Relaxed structures from a DFT study of interstitial F at the Lomer edge dislocation in Si (Fd-3m)

They can include metastable forms and reference structures, such as a clean host or a free molecule. Learned potentials proposed many of the starting structures, and made any amorphous part.

The defect in the dipole's cell (FSi560, net moment 1 μB), relaxed in r2SCAN:
561
Lattice="19.118 -19.3038 -1.9265 19.1181 19.3038 1.9234 0 0 15.3992" pbc="T T T"
Si 19.202 -17.248 -0.001
Si 21.219 -15.866 -0.002
Si 17.393 -15.841 -0.002
Si 15.897 -11.677 -0.001
Si 19.631 -11.738 -0.002
Si 23.472 -11.734 -0.002
Si 12.124 -11.559 -0.002
Si 25.452 -10.371 -0.002
Si 10.193 -10.292 -0.001
Si 14.049 -10.295 -0.002
Si 17.787 -10.316 -0.001
Si 21.556 -10.345 -0.002
Si 8.276 -6.472 -0.001
Si 12.118 -6.472 -0.001
Si 15.83 -6.308 -0.001
Si 19.537 -6.192 -0.002
Si 23.401 -6.169 -0.003
Si 31.293 -6.055 -0.002
Si 27.361 -6.05 -0.003
Si 10.197 -5.238 -0.001
Si 6.493 -5.023 -0.001
Si 13.901 -5.021 -0.001
Si 17.584 -4.812 -0.002
Si 21.403 -4.803 -0.002
Si 25.302 -4.75 -0.003
Si 33.344 -4.743 -0.002
Si 29.335 -4.604 -0.002
Si 9.002 -1.247 -0.001
Si 11.382 -1.245 -0.001
Si 5.414 -0.765 0
Si 14.959 -0.766 -0.002
Si 27.161 -0.776 -0.002
Si 1.546 -0.709 0
Si 18.788 -0.715 -0.002
Si 22.545 -0.711 -0.002
Si 35.914 -0.668 -0.003
Si 31.98 -0.554 -0.003
F 25.515 -0.02 0
Si 18.853 -18.592 1.924
Si 17.582 -14.484 1.923
Si 21.397 -14.495 1.923
Si 19.534 -13.106 1.923
Si 23.399 -13.136 1.923
Si 15.832 -12.986 1.926
Si 10.195 -9.012 1.924
Si 14.051 -9.01 1.923
Si 17.787 -8.98 1.923
Si 21.556 -8.954 1.922
Si 25.452 -8.936 1.923
Si 29.315 -8.931 1.924
Si 8.263 -7.747 1.924
Si 12.127 -7.747 1.924
Si 15.896 -7.622 1.923
Si 19.633 -7.56 1.922
Si 23.476 -7.57 1.923
Si 27.382 -7.49 1.925
Si 10.198 -3.992 1.924
Si 6.586 -3.722 1.925
Si 13.809 -3.721 1.924
Si 17.392 -3.458 1.924
Si 21.22 -3.433 1.922
Si 25.178 -3.341 1.911
Si 33.478 -3.347 1.924
Si 29.38 -3.176 1.947
Si 8.508 -2.479 1.925
Si 11.886 -2.477 1.924
Si 4.99 -2.098 1.925
Si 15.405 -2.096 1.923
Si 19.201 -2.049 1.923
Si 23.061 -2.013 1.929
Si 35.578 -2.02 1.923
Si 31.589 -1.9 1.929
Si 7.941 1.895 1.924
Si 12.44 1.897 1.925
Si 3.941 2.022 1.925
Si 16.424 2.029 1.927
Si 20.261 2.074 1.938
Si 34.524 2.101 1.923
Si 27.611 2.441 1.928
Si 31.015 2.499 1.941
Si 10.192 3.111 1.925
Si 6.046 3.342 1.924
Si 14.33 3.348 1.925
Si 18.259 3.45 1.929
Si 22.029 3.531 1.948
Si 25.697 3.714 1.909
Si 32.938 3.737 1.929
Si 29.293 3.978 1.919
Si 8.258 7.481 1.924
Si 12.127 7.482 1.924
Si 16.029 7.573 1.925
Si 19.863 7.579 1.928
Si 23.607 7.627 1.925
Si 27.377 7.748 1.923
Si 10.195 8.924 1.924
Si 14.054 8.933 1.924
Si 17.942 8.967 1.926
Si 21.717 8.988 1.924
Si 25.453 9.011 1.923
Si 23.683 12.994 1.923
Si 16.116 13.136 1.924
Si 19.979 13.109 1.924
Si 18.116 14.498 1.924
Si 21.931 14.488 1.923
Si 27.166 -1.999 1.995
Si 23.999 2.196 2.009
Si 19.202 -17.248 3.848
Si 21.218 -15.866 3.848
Si 17.393 -15.84 3.848
Si 19.631 -11.738 3.848
Si 23.472 -11.733 3.847
Si 12.123 -11.561 3.846
Si 25.452 -10.37 3.848
Si 10.192 -10.294 3.848
Si 14.048 -10.296 3.847
Si 17.788 -10.315 3.849
Si 21.556 -10.345 3.847
Si 8.276 -6.472 3.849
Si 12.118 -6.472 3.849
Si 15.829 -6.309 3.849
Si 19.536 -6.192 3.847
Si 23.401 -6.165 3.844
Si 27.355 -6.043 3.848
Si 10.197 -5.238 3.849
Si 6.493 -5.023 3.85
Si 13.901 -5.022 3.849
Si 17.582 -4.814 3.848
Si 21.401 -4.802 3.848
Si 25.295 -4.736 3.847
Si 9.006 -1.245 3.849
Si 11.388 -1.244 3.849
Si 5.414 -0.765 3.85
Si 14.978 -0.764 3.848
Si 1.544 -0.709 3.85
Si 18.841 -0.71 3.849
Si 35.909 -0.666 3.847
Si 26.677 -0.554 3.846
Si 7.548 0.544 3.849
Si 12.843 0.548 3.849
Si 3.607 0.668 3.85
Si 16.779 0.678 3.849
Si 24.51 0.758 3.849
Si 34.103 0.768 3.848
Si 10.192 4.573 3.85
Si 6.171 4.74 3.849
Si 25.606 5.015 3.843
Si 29.303 5.231 3.844
Si 8.233 6.035 3.849
Si 23.675 6.308 3.846
Si 27.385 6.471 3.847
Si 31.227 6.466 3.844
Si 21.723 10.323 3.849
Si 25.457 10.295 3.848
Si 19.878 11.743 3.849
Si 23.613 11.682 3.848
Si 22.122 15.844 3.848
Si 18.299 15.867 3.849
Si 20.313 17.252 3.848
Si 15.898 -11.675 3.851
Si 31.292 -6.057 3.858
Si 33.342 -4.742 3.85
Si 29.338 -4.609 3.872
Si 22.702 -0.671 3.854
Si 31.971 -0.545 3.852
Si 20.642 0.721 3.852
Si 28.132 1.234 3.859
Si 30.513 1.243 3.85
Si 14.208 4.744 3.851
Si 18.092 4.816 3.855
Si 21.887 4.856 3.878
Si 33.023 5.032 3.853
Si 12.151 6.038 3.85
Si 16.096 6.175 3.851
Si 19.942 6.223 3.86
Si 14.06 10.365 3.851
Si 17.951 10.354 3.851
Si 16.035 11.737 3.851
Si 12.137 11.81 3.853
Si 18.852 -18.592 5.773
Si 17.582 -14.484 5.773
Si 21.397 -14.495 5.773
Si 19.535 -13.105 5.773
Si 23.399 -13.136 5.772
Si 15.829 -12.991 5.773
Si 10.194 -9.014 5.774
Si 14.049 -9.012 5.773
Si 17.788 -8.979 5.773
Si 21.556 -8.952 5.771
Si 25.451 -8.935 5.773
Si 29.312 -8.929 5.773
Si 8.264 -7.747 5.774
Si 12.126 -7.748 5.774
Si 15.894 -7.623 5.773
Si 19.634 -7.558 5.772
Si 23.476 -7.567 5.771
Si 27.378 -7.487 5.774
Si 10.198 -3.992 5.774
Si 6.586 -3.721 5.774
Si 13.809 -3.72 5.774
Si 17.392 -3.458 5.773
Si 21.215 -3.434 5.773
Si 25.16 -3.342 5.773
Si 33.466 -3.342 5.773
Si 29.319 -3.115 5.774
Si 8.509 -2.478 5.774
Si 11.886 -2.478 5.774
Si 4.989 -2.098 5.775
Si 15.407 -2.097 5.773
Si 19.203 -2.053 5.773
Si 23.06 -2.026 5.774
Si 35.572 -2.019 5.772
Si 27.059 -1.904 5.775
Si 31.571 -1.896 5.775
Si 7.942 1.895 5.774
Si 12.446 1.896 5.774
Si 3.941 2.022 5.774
Si 16.44 2.027 5.774
Si 20.291 2.061 5.777
Si 24.092 2.102 5.774
Si 34.525 2.102 5.773
Si 27.619 2.474 5.776
Si 31.002 2.48 5.775
Si 10.195 3.11 5.774
Si 6.046 3.342 5.774
Si 14.339 3.345 5.774
Si 18.28 3.441 5.775
Si 22.102 3.464 5.775
Si 25.696 3.717 5.771
Si 32.926 3.723 5.773
Si 29.308 3.989 5.772
Si 8.258 7.482 5.774
Si 12.127 7.482 5.775
Si 16.03 7.573 5.777
Si 19.863 7.58 5.783
Si 23.613 7.622 5.772
Si 27.377 7.745 5.773
Si 10.194 8.924 5.776
Si 14.054 8.933 5.776
Si 17.942 8.968 5.779
Si 21.721 8.984 5.773
Si 25.455 9.011 5.773
Si 23.683 12.995 5.773
Si 16.114 13.139 5.775
Si 19.979 13.11 5.774
Si 18.116 14.498 5.774
Si 21.931 14.489 5.773
Si 19.202 -17.248 7.698
Si 21.218 -15.866 7.697
Si 17.393 -15.84 7.697
Si 15.898 -11.675 7.696
Si 19.632 -11.737 7.698
Si 23.472 -11.733 7.697
Si 12.123 -11.561 7.701
Si 25.451 -10.37 7.697
Si 10.192 -10.294 7.699
Si 14.048 -10.296 7.699
Si 17.788 -10.314 7.697
Si 21.557 -10.343 7.697
Si 8.276 -6.472 7.699
Si 12.117 -6.472 7.698
Si 15.829 -6.309 7.698
Si 19.535 -6.193 7.698
Si 23.399 -6.168 7.697
Si 27.351 -6.039 7.697
Si 31.278 -6.04 7.697
Si 10.197 -5.238 7.699
Si 6.493 -5.022 7.699
Si 13.901 -5.022 7.698
Si 17.583 -4.814 7.698
Si 21.399 -4.804 7.698
Si 25.292 -4.742 7.697
Si 33.337 -4.74 7.697
Si 29.315 -4.578 7.697
Si 9.007 -1.244 7.698
Si 11.389 -1.243 7.699
Si 5.414 -0.765 7.699
Si 14.981 -0.764 7.698
Si 1.543 -0.709 7.699
Si 18.846 -0.711 7.698
Si 22.714 -0.673 7.698
Si 35.907 -0.666 7.697
Si 26.659 -0.549 7.697
Si 31.965 -0.544 7.697
Si 7.548 0.544 7.699
Si 12.845 0.547 7.699
Si 3.607 0.668 7.699
Si 16.784 0.676 7.698
Si 20.652 0.715 7.698
Si 24.519 0.765 7.698
Si 34.1 0.767 7.696
Si 28.121 1.237 7.697
Si 30.504 1.243 7.697
Si 10.194 4.572 7.699
Si 6.172 4.74 7.699
Si 14.213 4.742 7.699
Si 18.102 4.81 7.698
Si 21.917 4.82 7.698
Si 25.603 5.021 7.697
Si 33.018 5.026 7.697
Si 29.31 5.236 7.697
Si 8.233 6.035 7.699
Si 12.154 6.037 7.699
Si 16.104 6.17 7.698
Si 19.964 6.201 7.698
Si 23.675 6.308 7.697
Si 27.388 6.469 7.697
Si 31.231 6.471 7.697
Si 21.726 10.32 7.698
Si 25.457 10.295 7.698
Si 14.059 10.365 7.702
Si 17.948 10.359 7.699
Si 16.032 11.74 7.7
Si 19.879 11.742 7.699
Si 23.614 11.683 7.698
Si 12.137 11.809 7.706
Si 22.121 15.845 7.698
Si 18.295 15.869 7.699
Si 20.311 17.252 7.698
Si 18.853 -18.592 9.623
Si 17.582 -14.484 9.622
Si 21.397 -14.495 9.622
Si 19.534 -13.105 9.622
Si 23.398 -13.136 9.622
Si 15.833 -12.986 9.62
Si 10.195 -9.012 9.623
Si 14.051 -9.01 9.624
Si 17.787 -8.98 9.623
Si 21.556 -8.953 9.623
Si 25.451 -8.935 9.622
Si 29.313 -8.929 9.621
Si 8.263 -7.747 9.624
Si 12.127 -7.747 9.623
Si 15.895 -7.622 9.623
Si 19.633 -7.559 9.623
Si 23.476 -7.567 9.623
Si 27.378 -7.487 9.62
Si 10.198 -3.992 9.623
Si 6.586 -3.721 9.624
Si 13.809 -3.721 9.623
Si 17.392 -3.458 9.622
Si 21.215 -3.434 9.622
Si 25.161 -3.342 9.621
Si 33.466 -3.342 9.621
Si 29.319 -3.116 9.62
Si 8.509 -2.478 9.623
Si 11.886 -2.478 9.624
Si 4.989 -2.098 9.624
Si 15.407 -2.097 9.623
Si 19.203 -2.053 9.623
Si 23.06 -2.026 9.621
Si 35.572 -2.02 9.621
Si 27.059 -1.904 9.619
Si 31.571 -1.896 9.62
Si 7.942 1.895 9.623
Si 12.446 1.896 9.623
Si 3.941 2.021 9.624
Si 16.44 2.026 9.622
Si 20.291 2.061 9.619
Si 24.092 2.102 9.622
Si 34.525 2.102 9.62
Si 27.619 2.474 9.618
Si 31.003 2.48 9.62
Si 10.195 3.11 9.623
Si 6.046 3.342 9.623
Si 14.339 3.345 9.623
Si 18.28 3.441 9.622
Si 22.102 3.463 9.622
Si 25.696 3.717 9.623
Si 32.926 3.723 9.621
Si 29.308 3.989 9.622
Si 8.257 7.481 9.623
Si 12.127 7.482 9.623
Si 16.031 7.571 9.622
Si 19.863 7.58 9.613
Si 23.613 7.622 9.623
Si 27.377 7.745 9.622
Si 10.193 8.925 9.623
Si 14.056 8.929 9.623
Si 17.943 8.967 9.619
Si 21.721 8.984 9.623
Si 25.455 9.011 9.622
Si 23.683 12.995 9.622
Si 16.11 13.14 9.624
Si 19.978 13.11 9.623
Si 18.113 14.498 9.623
Si 21.93 14.489 9.623
Si 19.202 -17.248 11.547
Si 21.218 -15.866 11.547
Si 17.393 -15.841 11.547
Si 15.897 -11.676 11.548
Si 19.631 -11.738 11.548
Si 23.472 -11.734 11.547
Si 12.124 -11.559 11.549
Si 25.452 -10.37 11.546
Si 10.193 -10.292 11.549
Si 14.049 -10.295 11.549
Si 17.787 -10.316 11.548
Si 21.555 -10.345 11.547
Si 8.276 -6.472 11.549
Si 12.118 -6.472 11.548
Si 15.83 -6.308 11.548
Si 19.536 -6.192 11.548
Si 23.402 -6.165 11.55
Si 31.292 -6.057 11.537
Si 27.355 -6.043 11.546
Si 10.197 -5.238 11.548
Si 6.492 -5.023 11.548
Si 13.901 -5.022 11.548
Si 17.583 -4.814 11.547
Si 21.4 -4.803 11.547
Si 25.295 -4.736 11.547
Si 33.343 -4.743 11.543
Si 29.338 -4.609 11.523
Si 9.006 -1.245 11.548
Si 11.388 -1.244 11.548
Si 5.414 -0.765 11.549
Si 14.978 -0.764 11.547
Si 1.544 -0.709 11.549
Si 18.841 -0.71 11.547
Si 22.703 -0.671 11.542
Si 35.909 -0.667 11.546
Si 26.677 -0.554 11.549
Si 31.971 -0.545 11.542
Si 7.548 0.544 11.548
Si 12.843 0.548 11.548
Si 3.607 0.668 11.549
Si 16.779 0.678 11.547
Si 20.642 0.721 11.544
Si 24.51 0.758 11.546
Si 34.103 0.768 11.545
Si 28.132 1.234 11.535
Si 30.513 1.243 11.545
Si 10.192 4.572 11.548
Si 6.171 4.74 11.548
Si 14.209 4.743 11.547
Si 18.093 4.815 11.542
Si 21.888 4.856 11.519
Si 33.023 5.033 11.54
Si 8.232 6.035 11.548
Si 12.151 6.038 11.547
Si 16.097 6.174 11.547
Si 19.943 6.223 11.537
Si 23.676 6.308 11.549
Si 27.386 6.471 11.548
Si 31.228 6.466 11.55
Si 21.723 10.322 11.546
Si 25.457 10.295 11.547
Si 14.06 10.364 11.545
Si 17.951 10.354 11.546
Si 16.034 11.737 11.546
Si 19.878 11.743 11.547
Si 23.613 11.682 11.547
Si 12.137 11.808 11.541
Si 22.12 15.844 11.548
Si 18.295 15.869 11.548
Si 20.311 17.252 11.547
Si 25.607 5.015 11.552
Si 29.303 5.231 11.55
Si 29.38 -3.176 13.448
Si 27.166 -1.999 13.4
Si 24 2.196 13.387
Si 22.029 3.531 13.448
Si 18.856 -18.592 13.473
Si 17.581 -14.484 13.472
Si 21.397 -14.496 13.472
Si 19.534 -13.106 13.472
Si 23.398 -13.136 13.472
Si 15.83 -12.988 13.473
Si 10.195 -9.011 13.473
Si 14.051 -9.01 13.473
Si 17.787 -8.98 13.473
Si 21.556 -8.954 13.472
Si 25.452 -8.936 13.472
Si 29.315 -8.932 13.471
Si 8.263 -7.747 13.474
Si 12.127 -7.747 13.473
Si 15.896 -7.622 13.473
Si 19.633 -7.56 13.473
Si 23.476 -7.57 13.472
Si 27.382 -7.49 13.469
Si 10.198 -3.992 13.473
Si 6.586 -3.723 13.473
Si 13.809 -3.721 13.473
Si 17.392 -3.457 13.472
Si 21.219 -3.433 13.473
Si 25.178 -3.341 13.483
Si 33.479 -3.348 13.47
Si 8.508 -2.479 13.472
Si 11.886 -2.477 13.474
Si 4.99 -2.098 13.474
Si 15.405 -2.096 13.473
Si 19.201 -2.049 13.473
Si 23.061 -2.013 13.466
Si 35.578 -2.02 13.471
Si 31.59 -1.901 13.465
Si 7.941 1.895 13.473
Si 12.44 1.896 13.472
Si 3.941 2.022 13.474
Si 16.424 2.029 13.47
Si 20.261 2.073 13.458
Si 34.524 2.101 13.47
Si 27.611 2.441 13.466
Si 31.015 2.5 13.453
Si 10.192 3.111 13.473
Si 6.046 3.342 13.473
Si 14.33 3.347 13.473
Si 18.259 3.45 13.469
Si 25.697 3.714 13.486
Si 32.938 3.737 13.465
Si 29.293 3.978 13.476
Si 8.258 7.481 13.473
Si 12.127 7.482 13.473
Si 16.029 7.573 13.472
Si 19.863 7.579 13.469
Si 23.608 7.627 13.47
Si 27.377 7.748 13.472
Si 10.194 8.924 13.472
Si 14.054 8.933 13.472
Si 17.942 8.967 13.471
Si 21.717 8.988 13.471
Si 25.454 9.011 13.472
Si 23.683 12.994 13.472
Si 16.115 13.137 13.472
Si 19.979 13.109 13.472
Si 18.115 14.498 13.472
Si 21.93 14.488 13.472
Si 7.548 0.544 15.398
Si 12.832 0.549 15.398
Si 3.607 0.668 15.399
Si 16.749 0.682 15.398
Si 20.554 0.746 15.398
Si 34.109 0.766 15.396
Si 24.006 1.021 15.398
Si 28.227 1.255 15.396
Si 30.585 1.283 15.397
Si 10.192 4.572 15.398
Si 6.171 4.74 15.398
Si 14.208 4.744 15.398
Si 18.092 4.815 15.398
Si 21.891 4.853 15.398
Si 25.597 5.031 15.397
Si 33.02 5.029 15.397
Si 29.304 5.231 15.397
Si 8.232 6.035 15.398
Si 12.151 6.038 15.398
Si 16.096 6.175 15.398
Si 19.943 6.222 15.398
Si 23.667 6.318 15.397
Si 27.387 6.473 15.397
Si 31.228 6.467 15.396
Si 21.722 10.322 15.397
Si 25.456 10.295 15.397
Si 14.06 10.365 15.397
Si 17.951 10.354 15.398
Si 16.035 11.737 15.398
Si 19.877 11.743 15.398
Si 23.612 11.683 15.397
Si 12.137 11.81 15.395
Si 22.122 15.844 15.398
Si 18.299 15.867 15.398
Si 20.313 17.251 15.397
